Relaxed structures: MgSbSe2I

A uniaxial stress strained MgSbSe2I along [100]. Positive strain is tensile. Indices refer to the conventional cell of the ordered crystal (C2/m). The atoms and the rest of the lattice relaxed, so that the only stress is the imposed one.

MgSbSe2I (C2/m), relaxed in r2SCAN:
{"group": "C2/m", "cell": {"a": 13.54, "b": 4.058, "c": 10.346, "beta": 91.68}, "sites": [["I", "4i", 0.1338, 0.5, 0.4244], ["Mg", "2a", 0, 0, 0], ["Mg", "2c", 0, 0, 0.5], ["Sb", "4i", 0.2018, 0.5, 0.8196], ["Se", "4i", 0.0731, 0, 0.7598], ["Se", "4i", 0.1376, 0.5, 0.0535]]}

MgSbSe2I (C2/m), -1.6% uniaxial strain along [100], relaxed in r2SCAN:
{"group": "C2/m", "cell": {"a": 13.329, "b": 4.073, "c": 10.38, "beta": 91.43}, "sites": [["I", "4i", 0.1347, 0.5, 0.4231], ["Mg", "2a", 0, 0, 0], ["Mg", "2c", 0, 0, 0.5], ["Sb", "4i", 0.2036, 0.5, 0.8193], ["Se", "4i", 0.0734, 0, 0.7595], ["Se", "4i", 0.1375, 0.5, 0.0527]]}

MgSbSe2I (C2/m), -1.6% uniaxial strain along [100], relaxed in PBEsol:
{"group": "C2/m", "cell": {"a": 13.021, "b": 4.058, "c": 10.091, "beta": 91.33}, "sites": [["I", "4i", 0.1381, 0.5, 0.4202], ["Mg", "2a", 0, 0, 0], ["Mg", "2c", 0, 0, 0.5], ["Sb", "4i", 0.2106, 0.5, 0.8145], ["Se", "4i", 0.075, 0, 0.7569], ["Se", "4i", 0.1397, 0.5, 0.0558]]}

MgSbSe2I (C2/m), -0.8% uniaxial strain along [100], relaxed in r2SCAN:
{"group": "C2/m", "cell": {"a": 13.437, "b": 4.066, "c": 10.36, "beta": 91.57}, "sites": [["I", "4i", 0.1342, 0.5, 0.4238], ["Mg", "2a", 0, 0, 0], ["Mg", "2c", 0, 0, 0.5], ["Sb", "4i", 0.2027, 0.5, 0.8194], ["Se", "4i", 0.0732, 0, 0.7596], ["Se", "4i", 0.1375, 0.5, 0.0531]]}

MgSbSe2I (C2/m), -0.8% uniaxial strain along [100], relaxed in PBEsol:
{"group": "C2/m", "cell": {"a": 13.126, "b": 4.05, "c": 10.068, "beta": 91.44}, "sites": [["I", "4i", 0.1377, 0.5, 0.4208], ["Mg", "2a", 0, 0, 0], ["Mg", "2c", 0, 0, 0.5], ["Sb", "4i", 0.2101, 0.5, 0.8145], ["Se", "4i", 0.0751, 0, 0.757], ["Se", "4i", 0.14, 0.5, 0.0562]]}

MgSbSe2I (C2/m), +0.8% uniaxial strain along [100], relaxed in r2SCAN:
{"group": "C2/m", "cell": {"a": 13.654, "b": 4.051, "c": 10.336, "beta": 91.82}, "sites": [["I", "4i", 0.1333, 0.5, 0.4251], ["Mg", "2a", 0, 0, 0], ["Mg", "2c", 0, 0, 0.5], ["Sb", "4i", 0.2007, 0.5, 0.8198], ["Se", "4i", 0.0727, 0, 0.7598], ["Se", "4i", 0.1375, 0.5, 0.0538]]}

MgSbSe2I (C2/m), +0.8% uniaxial strain along [100], relaxed in PBEsol:
{"group": "C2/m", "cell": {"a": 13.338, "b": 4.034, "c": 10.027, "beta": 91.69}, "sites": [["I", "4i", 0.1369, 0.5, 0.422], ["Mg", "2a", 0, 0, 0], ["Mg", "2c", 0, 0, 0.5], ["Sb", "4i", 0.2089, 0.5, 0.8145], ["Se", "4i", 0.0751, 0, 0.7574], ["Se", "4i", 0.1405, 0.5, 0.0571]]}

MgSbSe2I (C2/m), +1.6% uniaxial strain along [100], relaxed in r2SCAN:
{"group": "C2/m", "cell": {"a": 13.762, "b": 4.043, "c": 10.328, "beta": 91.96}, "sites": [["I", "4i", 0.1327, 0.5, 0.4258], ["Mg", "2a", 0, 0, 0], ["Mg", "2c", 0, 0, 0.5], ["Sb", "4i", 0.1996, 0.5, 0.82], ["Se", "4i", 0.0724, 0, 0.76], ["Se", "4i", 0.1374, 0.5, 0.0541]]}

MgSbSe2I (C2/m), +1.6% uniaxial strain along [100], relaxed in PBEsol:
{"group": "C2/m", "cell": {"a": 13.444, "b": 4.026, "c": 10.008, "beta": 91.81}, "sites": [["I", "4i", 0.1364, 0.5, 0.4225], ["Mg", "2a", 0, 0, 0], ["Mg", "2c", 0, 0, 0.5], ["Sb", "4i", 0.2083, 0.5, 0.8146], ["Se", "4i", 0.0751, 0, 0.7576], ["Se", "4i", 0.1407, 0.5, 0.0575]]}

MgSbSe2I (C2/m), +1.6% uniaxial strain along [100], other dimensions held, relaxed in r2SCAN:
{"group": "C2/m", "cell": {"a": 13.762, "b": 4.058, "c": 10.35, "beta": 91.7}, "sites": [["I", "4i", 0.1325, 0.5, 0.4255], ["Mg", "2a", 0, 0, 0], ["Mg", "2c", 0, 0, 0.5], ["Sb", "4i", 0.1997, 0.5, 0.8204], ["Se", "4i", 0.073, 0, 0.7602], ["Se", "4i", 0.1371, 0.5, 0.054]]}

MgSbSe2I (C2/m), +1.6% uniaxial strain along [100], other dimensions held, relaxed in PBEsol:
{"group": "C2/m", "cell": {"a": 13.444, "b": 4.042, "c": 10.047, "beta": 91.59}, "sites": [["I", "4i", 0.1361, 0.5, 0.4223], ["Mg", "2a", 0, 0, 0], ["Mg", "2c", 0, 0, 0.5], ["Sb", "4i", 0.2082, 0.5, 0.8155], ["Se", "4i", 0.0756, 0, 0.758], ["Se", "4i", 0.1404, 0.5, 0.0574]]}
